Relaxed structures: P-3m1 Ba5Nb4O15(0001) on P63/mmc MoSe2(0001)

1 cell of Ba5Nb4O15(0001) on 3 of MoSe2(0001), with [2-1-10] along [1-100]; the film is strained by −1.0% and −1.0% in the plane and +0.9% along its normal. The learned potential PET-MAD placed the film on the substrate, for up to three pairs of terminations. DFT then relaxed up to 6 Å on each side of the interface, with the rest of the substrate held and the rest of the film rigid, and the same atoms of each slab alone.

The interface (10 Ba, 12 Mo, 8 Nb, 30 O and 24 Se atoms), relaxed in r2SCAN+rVV10:
84
Lattice="0 5.733 0 -4.9649 -2.8665 0 0 0 61.44" pbc="T T F"
Se -4.96 0.955 6.81
Se -1.65 0.955 6.81
Se -3.305 3.822 6.81
Mo -4.962 -0.956 8.465
Mo -3.307 1.91 8.465
Mo -1.652 4.777 8.465
Se -4.963 0.954 10.114
Se -1.653 0.954 10.114
Se -3.308 3.821 10.114
Se -1.655 -0.956 13.399
Se -3.31 1.911 13.399
Se 0 1.911 13.399
Mo -3.31 -1.911 15.058
Mo -1.655 0.955 15.058
Mo 0 3.822 15.058
Se -1.655 -0.956 16.717
Se -3.31 1.911 16.717
Se 0 1.911 16.717
Se -3.31 -1.911 19.962
Se -1.655 0.955 19.962
Se 0 3.822 19.962
Mo -1.655 -0.956 21.621
Mo -3.31 1.911 21.621
Mo 0 1.911 21.621
Se -3.31 -1.911 23.28
Se -1.655 0.955 23.28
Se 0 3.822 23.28
Se -3.314 1.907 26.537
Se -0.003 1.906 26.538
Se -1.659 4.772 26.538
Mo -1.659 0.951 28.191
Mo -3.314 3.817 28.196
Mo -0.003 3.817 28.195
Se -4.962 -0.957 29.85
Se -1.659 4.765 29.85
Se -3.32 1.91 29.851
Ba -1.64 0.938 32.852
O -4 -0.39 33.102
O -4.274 2.424 33.102
O -1.609 3.646 33.101
Nb -4.95 0.938 33.932
Ba -3.294 3.804 35.188
O -0.862 -0.49 35.428
O -3.263 0.978 35.428
O -0.791 2.324 35.428
Nb -1.64 0.938 36.481
O -4.947 -1.931 37.712
O -2.466 -0.497 37.712
Ba -4.95 0.938 37.713
O -2.465 2.37 37.713
Nb -3.295 3.804 38.959
O -4.108 -0.508 39.989
O -4.116 2.387 39.989
O -1.655 3.798 39.989
Ba -1.641 0.939 40.189
Nb -4.951 0.938 41.47
O -3.311 0.958 42.307
O -0.783 2.373 42.309
O -0.824 5.212 42.31
Ba -3.296 3.806 42.806
Ba -1.64 0.937 44.481
O -4.108 -0.468 44.975
O -4.152 2.369 44.976
O -1.622 3.779 44.974
Nb -4.95 0.937 45.814
Ba -3.295 3.805 47.096
O -3.276 0.942 47.295
O -0.815 2.352 47.295
O -0.824 5.249 47.297
Nb -1.64 0.937 48.325
O -4.947 -1.931 49.572
O -2.466 -0.497 49.572
Ba -4.95 0.938 49.573
O -2.465 2.37 49.573
Nb -3.296 3.806 50.816
O -4.058 -0.492 51.858
O -4.16 2.422 51.856
O -1.67 3.744 51.862
Ba -1.638 0.942 52.107
Nb -4.949 0.943 53.356
O -3.327 1.148 54.181
O -0.605 2.297 54.182
O -0.976 5.102 54.189
Ba -3.295 3.818 54.526

The strained slab of P-3m1 Ba5Nb4O15(0001) alone (10 Ba, 8 Nb and 30 O atoms), relaxed in r2SCAN+rVV10:
48
Lattice="0 5.733 0 -4.9649 -2.8665 0 0 0 35.84" pbc="T T F"
Ba -1.63 0.931 7.103
O -3.975 -0.385 7.38
O -4.283 2.424 7.378
O -1.597 3.62 7.38
Nb -4.94 0.931 8.211
Ba -3.285 3.797 9.462
O -3.253 0.977 9.703
O -0.777 2.312 9.704
O -0.858 5.233 9.703
Nb -1.63 0.93 10.757
O -4.937 -1.939 11.99
O -2.457 -0.505 11.99
Ba -4.94 0.93 11.991
O -2.455 2.362 11.991
Nb -3.286 3.796 13.237
O -4.099 -0.517 14.267
O -4.107 2.378 14.267
O -1.646 3.79 14.267
Ba -1.631 0.931 14.468
Nb -4.941 0.93 15.748
O -3.302 0.95 16.586
O -0.774 2.365 16.587
O -0.814 5.204 16.588
Ba -3.287 3.798 17.084
Ba -1.631 0.929 18.759
O -4.099 -0.476 19.253
O -4.143 2.361 19.255
O -1.613 3.771 19.252
Nb -4.941 0.929 20.092
Ba -3.286 3.796 21.374
O -3.267 0.933 21.573
O -0.805 2.344 21.573
O -0.815 5.24 21.575
Nb -1.631 0.929 22.604
O -4.937 -1.939 23.851
O -2.457 -0.505 23.85
Ba -4.94 0.93 23.851
O -2.455 2.362 23.851
Nb -3.286 3.798 25.094
O -4.048 -0.501 26.136
O -4.15 2.413 26.134
O -1.661 3.736 26.14
Ba -1.629 0.933 26.385
Nb -4.939 0.934 27.635
O -3.318 1.14 28.46
O -0.595 2.289 28.46
O -0.967 5.094 28.467
Ba -3.285 3.81 28.804
